Relaxed point defects in Ga2O3 (R-3c)

Each is one defect in a periodic cell, named by the atoms that it adds and removes. Nearby atoms may have rearranged, and its site needn't be the most stable one. Unless it was free, the lattice is the bulk crystal's, which may come from another functional.

One interstitial H atom (Ga32HO48, charge +1), loosely relaxed in r2SCAN+rVV10:
81
Lattice="-4.9754 -8.6176 0 -9.9508 0 0 -4.9754 -2.8725 -8.9336" pbc="T T T"
Ga -12.417 -4.306 -8.692
Ga -7.492 -4.318 -8.659
Ga -14.923 -8.596 -8.63
Ga -9.958 -8.611 -8.633
O -8.978 -10.057 -7.801
O -13.964 -10.035 -7.815
O -16.667 -8.714 -7.836
O -11.688 -8.744 -7.806
O -14.17 -7.016 -7.802
O -9.197 -7.045 -7.817
O -11.464 -5.732 -7.82
O -6.467 -5.709 -7.806
O -9.207 -4.437 -7.817
O -11.677 -2.737 -7.834
O -6.789 -2.732 -7.84
O -14.123 -4.361 -7.747
Ga -5.112 -2.815 -7.067
Ga -12.432 -7.167 -6.991
Ga -7.462 -7.146 -6.993
Ga -9.947 -2.871 -6.996
Ga -17.36 -9.973 -6.461
H -13.171 -3.561 -6.474
Ga -12.469 -10.031 -6.404
Ga -14.915 -5.737 -6.375
Ga -9.953 -5.744 -6.404
O -13.248 -2.963 -5.68
O -15.676 -10.18 -5.587
O -10.689 -10.212 -5.598
O -13.199 -8.476 -5.576
O -8.212 -8.492 -5.591
O -15.907 -7.174 -5.581
O -10.928 -7.185 -5.58
O -13.177 -5.857 -5.559
O -8.215 -5.877 -5.586
O -10.698 -4.19 -5.563
O -5.714 -4.144 -5.584
O -8.442 -2.868 -5.582
Ga -14.933 -8.611 -4.755
Ga -9.941 -8.627 -4.777
Ga -7.477 -4.315 -4.766
Ga -12.356 -4.387 -4.615
Ga -12.436 -7.21 -4.164
Ga -7.461 -7.181 -4.164
Ga -9.937 -2.87 -4.166
Ga -5.043 -2.9 -4.132
O -11.445 -8.643 -3.363
O -6.486 -8.621 -3.351
O -9.193 -7.328 -3.353
O -6.706 -5.608 -3.356
O -3.992 -4.296 -3.353
O -4.197 -1.354 -3.416
O -9.204 -1.299 -3.351
O -14.171 -7.307 -3.345
O -11.686 -5.657 -3.292
O -8.977 -4.32 -3.345
O -11.664 -3.016 -3.322
O -6.747 -3.005 -3.343
Ga -9.935 -5.761 -2.514
Ga -4.978 -5.746 -2.523
Ga -7.48 -1.43 -2.536
Ga -2.486 -1.441 -2.535
Ga -9.956 -8.62 -1.95
Ga -14.937 -8.612 -1.939
Ga -12.433 -4.312 -1.877
Ga -7.473 -4.304 -1.934
O -8.227 -8.757 -1.143
O -13.193 -8.744 -1.128
O -10.699 -7.058 -1.113
O -5.739 -7.055 -1.105
O -13.431 -5.746 -1.106
O -8.446 -5.737 -1.112
O -10.699 -4.439 -1.098
O -5.735 -4.439 -1.121
O -8.231 -2.733 -1.104
O -3.248 -2.744 -1.112
O -10.923 -1.43 -1.097
O -5.948 -1.449 -1.143
Ga -12.434 -7.181 -0.321
Ga -7.485 -7.179 -0.312
Ga -9.956 -2.87 -0.283
Ga -4.984 -2.88 -0.291

One interstitial H atom (Ga32HO48, charge -1), loosely relaxed in r2SCAN+rVV10:
81
Lattice="-4.9754 -8.6176 0 -9.9508 0 0 -4.9754 -2.8725 -8.9336" pbc="T T T"
Ga -9.955 -8.604 -8.732
Ga -14.935 -8.593 -8.611
Ga -12.448 -4.299 -8.61
Ga -7.463 -4.294 -8.61
O -13.959 -10.038 -7.808
O -8.992 -10.038 -7.841
O -16.686 -8.747 -7.841
O -11.681 -8.719 -7.843
O -14.193 -7.04 -7.758
O -9.197 -7.047 -7.842
O -11.439 -5.739 -7.843
O -6.484 -5.713 -7.759
O -14.165 -4.433 -7.757
O -9.202 -4.415 -7.806
O -11.689 -2.729 -7.806
O -6.722 -2.699 -7.84
Ga -12.433 -7.165 -7.01
Ga -7.474 -7.174 -7.01
Ga -9.959 -2.854 -6.983
Ga -4.989 -2.849 -7.009
Ga -17.426 -10.034 -6.413
Ga -12.443 -10.037 -6.414
Ga -9.96 -5.732 -6.414
Ga -14.932 -5.73 -6.153
O -15.694 -10.179 -5.579
O -10.715 -10.136 -5.589
O -13.194 -8.478 -5.586
O -8.253 -8.492 -5.588
O -15.981 -7.304 -5.631
O -10.906 -7.181 -5.59
O -13.041 -5.852 -5.633
O -8.232 -5.865 -5.586
O -10.701 -4.162 -5.578
O -5.823 -4.036 -5.631
O -13.424 -2.85 -5.585
O -8.456 -2.846 -5.577
Ga -9.959 -8.602 -4.755
Ga -14.918 -8.628 -4.736
Ga -12.43 -4.269 -4.735
Ga -7.5 -4.294 -4.737
H -4.981 -5.728 -4.461
Ga -12.416 -7.165 -4.187
Ga -7.485 -7.191 -4.185
Ga -9.956 -2.854 -4.164
Ga -4.995 -2.83 -4.186
O -11.461 -8.611 -3.345
O -6.49 -8.609 -3.336
O -14.092 -7.424 -3.287
O -9.214 -7.293 -3.342
O -11.686 -5.594 -3.333
O -6.869 -5.608 -3.288
O -9.007 -4.278 -3.332
O -3.933 -4.154 -3.286
O -11.662 -2.965 -3.331
O -6.719 -2.982 -3.335
O -9.201 -1.32 -3.329
O -4.223 -1.278 -3.341
Ga -4.979 -5.732 -2.781
Ga -9.958 -5.723 -2.509
Ga -7.472 -1.421 -2.509
Ga -2.491 -1.422 -2.508
Ga -14.927 -8.61 -1.906
Ga -9.959 -8.601 -1.939
Ga -12.442 -4.283 -1.908
Ga -7.477 -4.295 -1.909
O -5.751 -7.029 -1.157
O -13.425 -5.747 -1.159
O -5.719 -4.421 -1.163
O -13.193 -8.763 -1.08
O -8.229 -8.731 -1.115
O -10.714 -7.041 -1.113
O -8.474 -5.72 -1.08
O -10.717 -4.412 -1.08
O -8.232 -2.74 -1.079
O -3.228 -2.709 -1.078
O -10.922 -1.424 -1.078
O -5.956 -1.42 -1.114
Ga -12.454 -7.166 -0.309
Ga -7.466 -7.163 -0.31
Ga -4.979 -2.866 -0.312
Ga -9.955 -2.86 -0.194
